Relaxed crystal structures

MgCrO2 (P2/c), relaxed in r2SCAN+U:
{"group": "P2/c", "cell": {"a": 5.75, "b": 2.871, "c": 5.533, "beta": 116.58}, "sites": [["Mg", "2e", 0, 0.2449, 0.25], ["Cr", "2f", 0.5, 0.231, 0.25], ["O", "4g", 0.226, 0.2613, 0.6795]]}
